Relaxed structures from a DFT study of an adatom of Co on free-standing monolayer phosphorene

They can include metastable forms and reference structures, such as a clean host or a free molecule. Learned potentials proposed many of the starting structures, and made any amorphous part.

A slab (CoP144, charge +1, net moment 2 μB), relaxed in HSE06:
145
Lattice="19.7035 0 0 0 27.4992 0 0 0 18" pbc="T T F"
P 0 27.106 7.319
P 0 22.366 7.351
P 1.651 25.637 7.367
P 18.051 25.64 7.365
P 3.304 27.094 7.444
P 16.399 27.096 7.447
P 1.642 2.721 7.514
P 4.925 2.705 7.524
P 8.21 2.702 7.526
P 11.494 2.703 7.527
P 14.778 2.705 7.526
P 18.062 2.719 7.517
P 0 4.187 7.535
P 3.289 4.182 7.537
P 6.568 4.173 7.541
P 9.852 4.174 7.541
P 13.136 4.173 7.542
P 16.415 4.181 7.539
P 1.695 20.961 7.497
P 18.01 20.96 7.497
P 4.939 25.613 7.47
P 8.215 25.61 7.52
P 11.489 25.61 7.52
P 14.765 25.614 7.471
P 6.58 27.088 7.492
P 9.852 27.084 7.513
P 13.123 27.088 7.492
P 1.642 7.294 7.579
P 4.926 7.288 7.578
P 8.209 7.284 7.579
P 11.494 7.284 7.579
P 14.778 7.288 7.578
P 18.062 7.294 7.579
P 0 8.762 7.587
P 3.286 8.76 7.587
P 6.57 8.755 7.588
P 9.852 8.753 7.59
P 13.134 8.755 7.588
P 16.417 8.76 7.587
P 1.644 11.869 7.603
P 4.93 11.869 7.605
P 8.212 11.87 7.607
P 11.492 11.87 7.607
P 14.774 11.869 7.605
P 18.06 11.869 7.603
P 0 13.336 7.603
P 3.287 13.337 7.605
P 6.571 13.339 7.61
P 9.852 13.34 7.61
P 13.133 13.339 7.61
P 16.417 13.337 7.605
P 1.65 16.437 7.586
P 4.937 16.445 7.599
P 14.767 16.445 7.599
P 18.054 16.437 7.586
P 8.213 16.461 7.607
P 11.491 16.462 7.607
P 0 17.899 7.574
P 3.292 17.908 7.585
P 6.568 17.926 7.597
P 9.852 17.933 7.605
P 13.136 17.926 7.597
P 16.413 17.908 7.585
P 8.209 21.046 7.576
P 11.495 21.047 7.576
P 4.925 21.058 7.574
P 14.779 21.058 7.573
P 3.268 22.508 7.554
P 6.57 22.521 7.565
P 9.852 22.516 7.564
P 13.134 22.521 7.564
P 16.437 22.507 7.554
P 0.001 0.407 9.405
P 0 23.208 9.394
P 1.534 24.768 9.424
P 18.17 24.768 9.42
P 3.287 0.372 9.537
P 16.416 0.372 9.542
P 6.569 0.391 9.578
P 9.851 0.399 9.595
P 13.133 0.391 9.579
P 1.656 1.849 9.576
P 18.048 1.848 9.58
P 4.921 1.853 9.591
P 8.207 1.867 9.599
P 11.496 1.867 9.6
P 14.781 1.852 9.594
P 0 4.983 9.621
P 3.282 4.978 9.625
P 6.566 4.971 9.629
P 9.852 4.97 9.629
P 13.137 4.972 9.63
P 16.421 4.979 9.626
P 4.927 6.444 9.647
P 8.21 6.44 9.648
P 11.494 6.44 9.649
P 14.776 6.445 9.648
P 1.644 6.45 9.647
P 18.06 6.451 9.647
P 0 18.741 9.639
P 1.637 20.213 9.601
P 18.067 20.213 9.601
P 3.267 23.396 9.63
P 6.555 23.365 9.632
P 9.852 23.354 9.636
P 13.15 23.365 9.632
P 16.438 23.394 9.629
P 8.208 24.829 9.615
P 11.496 24.828 9.615
P 4.923 24.853 9.571
P 14.782 24.852 9.571
P 0 9.572 9.669
P 3.285 9.57 9.669
P 6.569 9.566 9.671
P 9.852 9.564 9.672
P 13.135 9.566 9.671
P 16.419 9.57 9.669
P 1.643 11.04 9.677
P 4.928 11.038 9.679
P 8.211 11.035 9.68
P 11.492 11.035 9.68
P 14.776 11.038 9.679
P 18.061 11.04 9.678
P 0 14.161 9.679
P 3.286 14.163 9.681
P 6.571 14.163 9.687
P 9.852 14.168 9.687
P 13.133 14.164 9.687
P 16.418 14.163 9.681
P 1.642 15.631 9.67
P 4.928 15.632 9.679
P 8.21 15.637 9.685
P 11.494 15.637 9.685
P 14.775 15.632 9.679
P 18.062 15.631 9.67
P 3.285 18.752 9.654
P 6.566 18.768 9.669
P 9.852 18.771 9.677
P 13.138 18.768 9.668
P 16.419 18.752 9.653
P 4.918 20.233 9.652
P 8.207 20.24 9.66
P 11.497 20.24 9.661
P 14.786 20.233 9.651
Co -0.002 26.04 10.681

A slab (CoP144, net moment 1 μB), relaxed in HSE06:
145
Lattice="19.7035 0 0 0 27.4992 0 0 0 18" pbc="T T F"
P 1.642 25.623 7.444
P 18.062 25.623 7.442
P 0 27.098 7.354
P 0 22.445 7.479
P 4.938 25.615 7.514
P 8.214 25.617 7.547
P 11.49 25.616 7.547
P 14.766 25.615 7.513
P 3.292 27.082 7.5
P 6.577 27.091 7.528
P 9.852 27.088 7.543
P 13.127 27.09 7.527
P 16.412 27.082 7.499
P 1.643 2.691 7.575
P 4.925 2.707 7.561
P 8.21 2.713 7.559
P 11.494 2.713 7.559
P 14.779 2.707 7.56
P 18.061 2.69 7.575
P 0 4.157 7.587
P 3.277 4.168 7.587
P 6.564 4.179 7.58
P 9.852 4.183 7.577
P 13.139 4.179 7.579
P 16.426 4.168 7.586
P 1.641 7.284 7.615
P 4.924 7.285 7.614
P 8.209 7.286 7.612
P 11.495 7.286 7.612
P 14.779 7.285 7.613
P 18.062 7.284 7.615
P 0 8.753 7.622
P 3.282 8.753 7.622
P 6.566 8.754 7.622
P 9.852 8.755 7.622
P 13.137 8.754 7.621
P 16.421 8.753 7.621
P 1.642 11.869 7.63
P 4.927 11.869 7.633
P 8.21 11.869 7.634
P 11.493 11.869 7.634
P 14.777 11.869 7.632
P 18.061 11.869 7.63
P 0 13.338 7.629
P 3.285 13.338 7.631
P 6.569 13.338 7.635
P 9.852 13.338 7.636
P 13.135 13.338 7.635
P 16.419 13.338 7.631
P 1.645 16.451 7.62
P 4.931 16.45 7.627
P 8.21 16.457 7.633
P 11.493 16.457 7.633
P 14.773 16.45 7.627
P 18.059 16.451 7.62
P 0 17.918 7.608
P 3.289 17.918 7.614
P 6.568 17.924 7.624
P 9.852 17.925 7.629
P 13.136 17.924 7.624
P 16.415 17.918 7.614
P 1.671 21.007 7.56
P 8.208 21.038 7.608
P 11.496 21.039 7.609
P 18.033 21.007 7.56
P 4.919 21.051 7.609
P 14.785 21.052 7.609
P 3.275 22.52 7.596
P 6.568 22.51 7.595
P 9.852 22.505 7.591
P 13.135 22.511 7.595
P 16.429 22.52 7.597
P 0 0.327 9.481
P 18.198 24.841 9.55
P 3.295 0.361 9.593
P 6.571 0.397 9.611
P 9.852 0.406 9.621
P 13.133 0.397 9.61
P 16.409 0.361 9.593
P 1.639 1.809 9.631
P 18.064 1.81 9.63
P 4.918 1.852 9.624
P 8.207 1.872 9.628
P 11.496 1.872 9.627
P 14.786 1.852 9.623
P 0 23.235 9.562
P 1.506 24.841 9.552
P 4.921 24.844 9.607
P 8.208 24.822 9.636
P 11.495 24.822 9.636
P 14.782 24.845 9.607
P 0 4.97 9.668
P 3.283 4.973 9.671
P 6.567 4.975 9.667
P 9.852 4.977 9.665
P 13.137 4.975 9.666
P 16.421 4.973 9.67
P 1.64 6.441 9.685
P 4.924 6.444 9.684
P 8.209 6.446 9.682
P 11.495 6.446 9.682
P 14.779 6.444 9.683
P 18.063 6.441 9.684
P 0 9.571 9.7
P 3.283 9.571 9.701
P 6.567 9.569 9.702
P 9.852 9.568 9.702
P 13.137 9.569 9.702
P 16.421 9.57 9.701
P 1.642 11.041 9.705
P 4.925 11.039 9.707
P 8.21 11.038 9.708
P 11.494 11.038 9.708
P 14.778 11.039 9.707
P 18.062 11.041 9.705
P 0 14.166 9.704
P 3.283 14.166 9.706
P 6.568 14.163 9.711
P 9.852 14.165 9.711
P 13.136 14.163 9.711
P 16.421 14.165 9.706
P 1.642 15.636 9.701
P 4.926 15.633 9.706
P 8.209 15.634 9.71
P 11.494 15.634 9.71
P 14.777 15.633 9.706
P 18.062 15.636 9.7
P 0 18.76 9.676
P 3.281 18.76 9.684
P 6.563 18.763 9.696
P 9.852 18.761 9.701
P 13.141 18.763 9.696
P 16.422 18.76 9.683
P 1.64 20.23 9.656
P 4.921 20.233 9.686
P 8.208 20.23 9.69
P 11.496 20.23 9.69
P 14.783 20.233 9.686
P 18.063 20.23 9.656
P 3.252 23.416 9.655
P 6.555 23.363 9.657
P 9.852 23.353 9.656
P 13.148 23.364 9.657
P 16.452 23.416 9.655
Co 0 26.008 10.646

A slab (CoP144, net moment 3 μB), relaxed in HSE06:
145
Lattice="19.7035 0 0 0 27.4992 0 0 0 18" pbc="T T F"
P 1.624 25.63 7.295
P 18.077 25.633 7.293
P 0 27.106 7.253
P 0.001 22.41 7.371
P 4.926 25.614 7.444
P 14.778 25.615 7.443
P 3.28 27.085 7.402
P 16.422 27.089 7.403
P 1.633 2.697 7.525
P 4.916 2.698 7.53
P 8.207 2.706 7.528
P 11.495 2.706 7.528
P 14.787 2.697 7.531
P 18.071 2.695 7.526
P 1.68 20.991 7.527
P 18.025 20.991 7.528
P 8.213 25.61 7.495
P 11.49 25.609 7.495
P 6.573 27.083 7.466
P 9.852 27.084 7.49
P 13.129 27.083 7.466
P -0.001 4.169 7.565
P 3.273 4.165 7.562
P 6.558 4.167 7.562
P 9.851 4.176 7.556
P 13.146 4.168 7.562
P 16.43 4.163 7.563
P 1.64 7.285 7.613
P 4.923 7.284 7.614
P 8.208 7.283 7.615
P 11.496 7.283 7.615
P 14.781 7.284 7.614
P 18.064 7.285 7.613
P 9.852 8.75 7.632
P 0 8.755 7.632
P 3.281 8.753 7.632
P 6.566 8.752 7.632
P 13.138 8.752 7.632
P 16.422 8.753 7.632
P 1.642 11.868 7.649
P 18.062 11.868 7.649
P 0 13.336 7.648
P 1.646 16.447 7.627
P 18.058 16.447 7.627
P 4.93 16.452 7.639
P 8.21 16.463 7.644
P 11.494 16.463 7.645
P 14.774 16.452 7.639
P 0 17.911 7.603
P 3.288 17.917 7.615
P 6.565 17.928 7.628
P 9.852 17.931 7.634
P 13.139 17.928 7.628
P 16.416 17.917 7.615
P 8.205 21.044 7.588
P 11.5 21.044 7.588
P 4.91 21.071 7.594
P 14.795 21.072 7.594
P 3.257 22.529 7.568
P 6.567 22.52 7.565
P 9.852 22.509 7.561
P 13.138 22.52 7.565
P 16.448 22.529 7.569
P 4.927 11.869 7.652
P 8.211 11.87 7.653
P 11.493 11.87 7.653
P 14.777 11.869 7.652
P 3.284 13.337 7.65
P 6.568 13.338 7.655
P 9.852 13.339 7.656
P 13.135 13.338 7.655
P 16.42 13.337 7.651
P 0 0.356 9.432
P 0 23.266 9.432
P 1.527 24.833 9.427
P 18.178 24.834 9.424
P 3.271 0.328 9.518
P 16.431 0.327 9.521
P 6.566 0.373 9.555
P 9.851 0.388 9.574
P 13.136 0.373 9.555
P 1.647 1.81 9.591
P 4.901 1.814 9.584
P 14.801 1.813 9.585
P 18.056 1.809 9.594
P 8.202 1.85 9.589
P 11.5 1.851 9.589
P 9.851 4.957 9.649
P 1.633 20.242 9.639
P 18.071 20.241 9.639
P 3.246 23.435 9.633
P 6.548 23.385 9.621
P 9.852 23.366 9.622
P 13.157 23.385 9.621
P 16.459 23.436 9.634
P 8.208 24.838 9.592
P 11.496 24.838 9.592
P 4.916 24.872 9.551
P 14.788 24.873 9.551
P 0 4.958 9.663
P 3.279 4.955 9.656
P 6.563 4.956 9.653
P 13.141 4.955 9.653
P 16.425 4.956 9.656
P 1.64 6.427 9.68
P 4.92 6.424 9.678
P 8.207 6.424 9.678
P 11.496 6.424 9.678
P 14.783 6.425 9.678
P 18.063 6.428 9.68
P 0 9.564 9.717
P 3.282 9.563 9.716
P 6.566 9.562 9.715
P 9.852 9.56 9.715
P 13.137 9.562 9.715
P 16.421 9.563 9.716
P 1.642 11.034 9.724
P 4.925 11.033 9.724
P 8.21 11.031 9.725
P 11.494 11.031 9.725
P 14.779 11.032 9.725
P 18.062 11.034 9.724
P 0 14.171 9.723
P 3.283 14.171 9.725
P 6.568 14.171 9.729
P 9.852 14.174 9.729
P 13.136 14.171 9.729
P 16.421 14.172 9.725
P 1.641 15.641 9.714
P 4.926 15.64 9.721
P 8.209 15.643 9.724
P 11.495 15.643 9.724
P 14.778 15.64 9.721
P 18.063 15.642 9.714
P 0 18.766 9.67
P 3.278 18.778 9.68
P 6.56 18.785 9.693
P 9.852 18.784 9.7
P 13.144 18.785 9.693
P 16.426 18.777 9.681
P 4.915 20.253 9.674
P 8.206 20.252 9.676
P 11.498 20.252 9.677
P 14.789 20.253 9.674
Co -0.001 26.041 10.747

A slab (CoP144, net moment 1 μB), relaxed in HSE06:
145
Lattice="19.7035 0 0 0 27.4992 0 0 0 18" pbc="T T F"
P 0 22.417 7.513
P 1.697 25.591 7.45
P 18.006 25.591 7.45
P 1.647 16.431 7.639
P 4.932 16.433 7.648
P 14.771 16.433 7.648
P 18.057 16.431 7.639
P 0 17.896 7.629
P 3.29 17.9 7.635
P 6.572 17.906 7.645
P 9.852 17.91 7.645
P 13.132 17.906 7.645
P 16.414 17.9 7.635
P 1.677 20.981 7.587
P 4.946 21.017 7.632
P 8.212 21.038 7.648
P 11.491 21.038 7.648
P 14.758 21.017 7.632
P 18.027 20.981 7.587
P 6.571 22.506 7.647
P 13.133 22.506 7.647
P 1.643 7.283 7.74
P 4.931 7.289 7.72
P 8.21 7.283 7.723
P 11.494 7.282 7.723
P 14.772 7.289 7.72
P 18.061 7.283 7.74
P 9.852 8.75 7.711
P 0 8.751 7.72
P 3.284 8.753 7.715
P 6.573 8.758 7.707
P 13.131 8.758 7.707
P 16.42 8.753 7.715
P 1.643 11.858 7.682
P 4.928 11.86 7.682
P 8.211 11.861 7.682
P 11.493 11.861 7.682
P 14.776 11.86 7.682
P 18.061 11.858 7.682
P 0 13.326 7.67
P 3.285 13.327 7.67
P 6.569 13.329 7.672
P 9.852 13.331 7.672
P 13.135 13.329 7.672
P 16.419 13.327 7.671
P 8.213 16.437 7.651
P 11.49 16.437 7.651
P 3.3 22.478 7.656
P 9.852 22.507 7.658
P 16.404 22.478 7.656
P 8.209 25.635 7.691
P 11.495 25.635 7.691
P 4.9 25.681 7.698
P 14.804 25.681 7.698
P 3.249 27.144 7.708
P 6.571 27.111 7.726
P 9.852 27.106 7.717
P 13.133 27.111 7.726
P 16.455 27.144 7.708
P 1.618 2.722 7.826
P 4.914 2.702 7.769
P 8.206 2.7 7.764
P 11.498 2.7 7.764
P 14.789 2.702 7.769
P 18.086 2.722 7.826
P 0 4.211 7.783
P 3.28 4.181 7.771
P 6.561 4.165 7.764
P 9.852 4.165 7.757
P 13.143 4.165 7.764
P 16.424 4.18 7.771
P 0 26.906 7.958
P 1.637 24.729 9.491
P 18.066 24.729 9.492
P 0 23.253 9.563
P 0 14.164 9.74
P 3.284 14.163 9.742
P 6.569 14.162 9.744
P 9.852 14.161 9.745
P 13.134 14.162 9.744
P 16.42 14.163 9.742
P 1.643 15.632 9.725
P 4.927 15.63 9.732
P 8.211 15.631 9.735
P 11.493 15.631 9.735
P 14.777 15.63 9.732
P 18.061 15.632 9.725
P 0 18.726 9.7
P 3.286 18.734 9.707
P 6.572 18.729 9.721
P 9.852 18.738 9.721
P 13.131 18.729 9.721
P 16.418 18.734 9.707
P 1.638 20.197 9.676
P 4.932 20.198 9.708
P 8.209 20.205 9.722
P 11.495 20.205 9.722
P 14.772 20.198 9.708
P 18.065 20.197 9.676
P 3.302 23.277 9.748
P 6.562 23.32 9.729
P 9.852 23.313 9.741
P 13.142 23.32 9.729
P 16.402 23.277 9.748
P 4.915 24.782 9.749
P 14.789 24.782 9.749
P 3.214 0.43 9.833
P 6.569 0.387 9.814
P 9.852 0.395 9.81
P 13.135 0.387 9.814
P 16.49 0.43 9.834
P 4.914 1.84 9.835
P 14.79 1.841 9.835
P 8.208 1.865 9.835
P 11.496 1.865 9.835
P 3.296 5.03 9.839
P 6.566 5.014 9.83
P 9.852 5.009 9.824
P 13.138 5.014 9.83
P 16.407 5.03 9.839
P 1.654 6.5 9.832
P 4.935 6.497 9.806
P 8.211 6.479 9.808
P 11.493 6.479 9.808
P 14.769 6.497 9.806
P 18.05 6.5 9.832
P 0 9.594 9.788
P 3.287 9.593 9.784
P 6.57 9.592 9.779
P 9.852 9.59 9.781
P 13.134 9.592 9.779
P 16.417 9.593 9.784
P 1.644 11.061 9.769
P 4.929 11.061 9.767
P 8.212 11.06 9.767
P 11.492 11.06 9.767
P 14.775 11.061 9.767
P 18.06 11.061 9.769
P 8.209 24.782 9.754
P 11.495 24.782 9.754
P 0 5.041 9.852
P 1.751 2.088 9.962
P 17.953 2.087 9.962
Co 0 26.298 10.18
P 0 0.907 10.55

A slab (CoP144, net moment 3 μB), relaxed in HSE06:
145
Lattice="19.7035 0 0 0 27.4992 0 0 0 18" pbc="T T F"
P 1.711 25.583 7.191
P 17.993 25.584 7.192
P 0 22.391 7.37
P 0 26.958 7.42
P 1.683 20.968 7.488
P 4.937 21.019 7.549
P 14.767 21.019 7.549
P 18.021 20.968 7.488
P 3.291 22.479 7.529
P 6.569 22.498 7.53
P 9.852 22.494 7.537
P 13.135 22.499 7.531
P 16.413 22.479 7.529
P 8.212 25.624 7.522
P 11.492 25.625 7.523
P 4.91 25.68 7.509
P 14.793 25.681 7.509
P 3.255 27.141 7.511
P 6.582 27.111 7.545
P 9.852 27.097 7.549
P 13.121 27.111 7.545
P 16.448 27.142 7.511
P 8.204 2.71 7.637
P 11.5 2.71 7.637
P 4.927 11.861 7.648
P 8.212 11.864 7.646
P 11.492 11.864 7.646
P 14.776 11.861 7.649
P 0 13.325 7.641
P 3.283 13.328 7.64
P 6.568 13.332 7.64
P 9.852 13.335 7.638
P 13.135 13.331 7.64
P 16.42 13.328 7.641
P 1.648 16.428 7.599
P 4.932 16.433 7.61
P 8.212 16.442 7.613
P 11.492 16.442 7.613
P 14.771 16.433 7.61
P 18.056 16.428 7.599
P 0 17.891 7.577
P 3.289 17.898 7.587
P 6.569 17.908 7.596
P 9.852 17.912 7.597
P 13.135 17.908 7.597
P 16.415 17.898 7.587
P 8.21 21.026 7.555
P 11.494 21.026 7.555
P 4.91 2.698 7.662
P 14.794 2.698 7.662
P 0 4.201 7.737
P 3.263 4.161 7.708
P 6.551 4.168 7.668
P 9.852 4.175 7.651
P 13.152 4.167 7.668
P 16.441 4.161 7.707
P 1.641 7.276 7.703
P 4.929 7.29 7.662
P 8.208 7.286 7.657
P 11.496 7.286 7.657
P 14.775 7.289 7.662
P 18.063 7.275 7.704
P 0 8.744 7.687
P 3.278 8.749 7.675
P 16.425 8.749 7.675
P 6.57 8.761 7.655
P 9.852 8.752 7.657
P 13.133 8.761 7.655
P 1.642 11.858 7.652
P 18.061 11.858 7.652
P 1.601 2.701 7.798
P 18.103 2.701 7.798
P 1.606 24.789 9.263
P 18.098 24.79 9.264
P 0 23.299 9.386
P 6.58 0.353 9.644
P 9.852 0.375 9.648
P 13.123 0.353 9.644
P 0 18.749 9.636
P 3.283 18.756 9.649
P 16.421 18.756 9.649
P 1.637 20.221 9.591
P 4.926 20.225 9.636
P 8.208 20.23 9.643
P 11.496 20.23 9.643
P 14.778 20.225 9.636
P 18.067 20.221 9.592
P 6.554 23.346 9.596
P 9.852 23.33 9.607
P 13.15 23.346 9.596
P 3.275 23.359 9.598
P 16.429 23.359 9.598
P 4.92 24.827 9.576
P 8.209 24.801 9.598
P 11.495 24.801 9.599
P 14.784 24.827 9.576
P 3.212 0.382 9.665
P 16.491 0.383 9.665
P 4.916 1.787 9.703
P 8.207 1.84 9.693
P 11.496 1.84 9.693
P 14.787 1.788 9.703
P 6.566 4.994 9.743
P 9.852 4.989 9.729
P 13.137 4.994 9.743
P 4.937 6.478 9.74
P 8.211 6.459 9.733
P 11.492 6.459 9.734
P 14.766 6.478 9.74
P 3.288 9.585 9.746
P 6.571 9.583 9.732
P 9.852 9.581 9.732
P 13.133 9.583 9.732
P 16.416 9.585 9.746
P 1.645 11.054 9.737
P 4.93 11.053 9.73
P 8.212 11.052 9.726
P 11.491 11.052 9.726
P 14.774 11.053 9.731
P 18.059 11.054 9.737
P 0 14.168 9.709
P 3.284 14.168 9.71
P 6.57 14.167 9.711
P 9.852 14.169 9.711
P 13.134 14.167 9.711
P 16.419 14.168 9.71
P 1.642 15.637 9.688
P 4.927 15.636 9.696
P 8.21 15.639 9.698
P 11.493 15.639 9.698
P 14.776 15.636 9.696
P 18.062 15.637 9.688
P 6.569 18.756 9.664
P 9.852 18.763 9.663
P 13.135 18.756 9.664
Co 0.001 26.649 9.73
P 0 5.022 9.804
P 3.302 5.008 9.779
P 16.402 5.007 9.779
P 1.66 6.481 9.792
P 18.043 6.48 9.792
P 0 9.588 9.754
P 1.8 2.077 9.928
P 17.904 2.077 9.929
P 0 1.126 10.809

A slab (CoP144, charge +2, net moment 1 μB), relaxed in HSE06:
145
Lattice="19.7035 0 0 0 27.4992 0 0 0 18" pbc="T T F"
P -0.001 22.362 7.341
P 0 27.11 7.316
P 1.652 25.643 7.357
P 18.053 25.641 7.359
P 3.303 27.103 7.446
P 16.401 27.1 7.442
P 1.64 2.729 7.528
P 4.923 2.713 7.538
P 8.209 2.713 7.539
P 11.495 2.713 7.537
P 14.781 2.713 7.535
P 18.064 2.729 7.526
P 1.692 20.954 7.491
P 18.011 20.953 7.493
P 3.265 22.503 7.544
P 16.438 22.502 7.546
P 4.936 25.62 7.466
P 8.213 25.616 7.513
P 11.49 25.615 7.513
P 14.768 25.617 7.466
P 6.579 27.091 7.491
P 9.852 27.084 7.509
P 13.125 27.089 7.49
P 0.001 4.199 7.552
P 3.288 4.189 7.559
P 6.566 4.178 7.563
P 9.851 4.177 7.561
P 13.138 4.178 7.561
P 16.417 4.189 7.557
P 1.642 7.294 7.598
P 4.924 7.29 7.599
P 8.208 7.289 7.599
P 11.495 7.289 7.598
P 14.78 7.29 7.598
P 18.062 7.294 7.598
P 9.852 8.749 7.609
P 0 8.763 7.603
P 3.285 8.761 7.605
P 6.567 8.754 7.608
P 13.136 8.754 7.607
P 16.419 8.761 7.604
P 1.643 11.865 7.609
P 4.927 11.867 7.612
P 8.21 11.87 7.615
P 11.493 11.87 7.614
P 14.777 11.867 7.612
P 18.061 11.865 7.609
P 0 13.333 7.605
P 3.285 13.334 7.608
P 6.568 13.333 7.613
P 9.852 13.332 7.613
P 13.135 13.333 7.613
P 16.419 13.334 7.608
P 1.649 16.432 7.584
P 4.934 16.442 7.598
P 14.769 16.442 7.599
P 18.054 16.432 7.584
P 8.211 16.461 7.606
P 11.493 16.461 7.606
P 0 17.895 7.568
P 3.29 17.904 7.581
P 6.565 17.92 7.594
P 9.852 17.924 7.6
P 13.138 17.92 7.594
P 16.413 17.904 7.582
P 8.208 21.047 7.575
P 11.496 21.047 7.576
P 4.924 21.055 7.571
P 14.779 21.054 7.575
P 6.569 22.517 7.558
P 9.852 22.51 7.559
P 13.135 22.517 7.56
P 0 0.402 9.408
P 0.001 23.207 9.385
P 1.534 24.768 9.413
P 18.17 24.768 9.416
P 3.285 0.372 9.545
P 16.418 0.371 9.54
P 6.568 0.39 9.583
P 9.852 0.399 9.595
P 13.136 0.39 9.58
P 1.652 1.848 9.588
P 18.05 1.848 9.586
P 4.921 1.85 9.603
P 8.207 1.86 9.608
P 11.497 1.861 9.606
P 14.784 1.85 9.6
P 0 4.986 9.644
P 16.423 4.981 9.648
P 0 18.736 9.636
P 1.636 20.21 9.599
P 18.067 20.209 9.601
P 3.264 23.391 9.619
P 6.554 23.367 9.626
P 9.852 23.359 9.631
P 13.15 23.367 9.628
P 16.44 23.391 9.622
P 4.918 24.849 9.565
P 8.207 24.827 9.608
P 11.496 24.827 9.609
P 14.786 24.85 9.567
P 3.281 4.982 9.65
P 6.565 4.976 9.654
P 9.852 4.976 9.652
P 13.139 4.976 9.652
P 4.926 6.447 9.672
P 8.209 6.44 9.671
P 11.495 6.44 9.67
P 14.778 6.447 9.67
P 1.642 6.455 9.671
P 18.061 6.455 9.67
P 0 9.576 9.686
P 3.283 9.575 9.688
P 6.566 9.574 9.69
P 9.852 9.574 9.691
P 13.138 9.574 9.69
P 16.421 9.575 9.687
P 1.642 11.046 9.69
P 4.925 11.042 9.692
P 8.21 11.037 9.693
P 11.494 11.037 9.693
P 14.778 11.042 9.692
P 18.062 11.046 9.69
P 0 14.161 9.682
P 3.283 14.163 9.685
P 6.569 14.165 9.69
P 9.852 14.172 9.69
P 13.135 14.165 9.69
P 16.42 14.162 9.685
P 1.641 15.632 9.671
P 4.926 15.631 9.682
P 8.208 15.633 9.687
P 11.495 15.633 9.687
P 14.778 15.63 9.683
P 18.062 15.632 9.672
P 3.284 18.749 9.652
P 16.42 18.748 9.654
P 6.563 18.768 9.666
P 9.851 18.772 9.673
P 13.14 18.767 9.667
P 4.916 20.23 9.652
P 8.206 20.234 9.66
P 11.498 20.233 9.661
P 14.787 20.229 9.655
Co 0.002 26.035 10.684

A slab (CoP144, charge -1, net moment 2 μB), relaxed in r2SCAN+rVV10:
145
Lattice="19.7268 0 0 0 27.5215 0 0 0 18" pbc="T T F"
P 1.708 25.633 7.188
P 18.02 25.635 7.192
P 0 22.383 7.332
P 1.697 20.973 7.478
P 18.029 20.973 7.479
P 3.29 22.506 7.548
P 6.574 22.517 7.541
P 9.864 22.51 7.547
P 13.154 22.518 7.543
P 4.915 25.7 7.522
P 8.221 25.653 7.544
P 11.507 25.653 7.544
P 14.814 25.701 7.524
P 3.262 27.164 7.524
P 16.466 27.165 7.527
P 1.65 16.438 7.621
P 4.938 16.438 7.633
P 8.222 16.446 7.637
P 11.506 16.446 7.637
P 14.789 16.438 7.633
P 18.077 16.438 7.621
P 0 17.901 7.587
P 3.296 17.906 7.599
P 6.577 17.913 7.609
P 9.864 17.916 7.611
P 13.151 17.914 7.61
P 16.431 17.906 7.599
P 4.937 21.039 7.555
P 8.217 21.044 7.565
P 11.511 21.044 7.565
P 14.791 21.041 7.557
P 16.439 22.508 7.55
P 0.002 26.97 7.634
P 6.587 27.133 7.576
P 9.864 27.123 7.575
P 13.141 27.134 7.577
P 4.918 2.712 7.706
P 8.213 2.726 7.68
P 11.513 2.726 7.68
P 14.808 2.713 7.706
P 6.559 4.184 7.719
P 9.863 4.189 7.708
P 13.166 4.185 7.718
P 4.933 7.293 7.728
P 8.217 7.295 7.723
P 11.509 7.295 7.723
P 14.793 7.293 7.727
P 3.28 8.751 7.741
P 6.575 8.766 7.723
P 9.863 8.761 7.724
P 13.151 8.766 7.722
P 16.446 8.751 7.741
P 1.643 11.858 7.703
P 4.931 11.863 7.701
P 8.22 11.865 7.699
P 11.506 11.865 7.699
P 14.795 11.863 7.701
P 18.083 11.858 7.703
P 0 13.327 7.683
P 3.286 13.329 7.683
P 6.575 13.333 7.683
P 9.863 13.336 7.683
P 13.151 13.333 7.683
P 16.441 13.329 7.683
P 1.602 2.703 7.825
P 18.124 2.703 7.824
P -0.001 4.204 7.782
P 3.265 4.17 7.761
P 16.461 4.17 7.76
P 1.642 7.275 7.765
P 18.084 7.275 7.765
P 0 8.744 7.753
P 0.001 23.305 9.34
P 1.523 24.874 9.264
P 18.208 24.878 9.267
P 1.639 20.248 9.599
P 18.089 20.248 9.6
P 9.864 23.346 9.627
P 3.238 23.403 9.616
P 6.55 23.367 9.616
P 13.178 23.368 9.618
P 16.491 23.406 9.618
P 4.906 24.837 9.595
P 8.214 24.813 9.623
P 11.513 24.813 9.624
P 14.822 24.838 9.596
P 3.206 0.383 9.698
P 6.581 0.355 9.686
P 9.863 0.378 9.684
P 13.145 0.356 9.687
P 16.518 0.385 9.7
P 4.921 1.788 9.749
P 8.213 1.837 9.739
P 11.513 1.838 9.739
P 14.804 1.79 9.75
P 1.643 15.658 9.727
P 4.933 15.654 9.736
P 8.22 15.654 9.739
P 11.507 15.654 9.739
P 14.794 15.654 9.736
P 18.083 15.658 9.727
P 0 18.775 9.651
P 3.284 18.78 9.667
P 6.573 18.774 9.683
P 9.864 18.778 9.684
P 13.154 18.775 9.684
P 16.443 18.78 9.668
P 4.931 20.247 9.653
P 8.217 20.245 9.663
P 11.511 20.245 9.663
P 14.797 20.248 9.654
P 6.573 4.995 9.811
P 9.863 4.995 9.801
P 13.153 4.995 9.811
P 4.936 6.473 9.815
P 8.218 6.463 9.809
P 11.507 6.463 9.809
P 14.789 6.474 9.815
P 0 9.595 9.832
P 3.29 9.594 9.823
P 6.576 9.594 9.809
P 9.863 9.593 9.809
P 13.15 9.594 9.809
P 16.437 9.594 9.823
P 1.645 11.064 9.805
P 4.933 11.065 9.8
P 8.22 11.064 9.797
P 11.506 11.064 9.796
P 14.794 11.065 9.799
P 18.081 11.064 9.805
P 0 14.188 9.757
P 3.286 14.187 9.759
P 6.577 14.183 9.761
P 9.864 14.184 9.761
P 13.15 14.183 9.761
P 16.441 14.187 9.759
P -0.001 5.011 9.875
P 3.302 4.996 9.852
P 16.423 4.996 9.852
P 1.66 6.472 9.866
P 18.066 6.472 9.866
Co 0.006 26.534 9.895
P 1.773 2.06 9.969
P 17.951 2.063 9.969
P 19.725 1.074 10.812
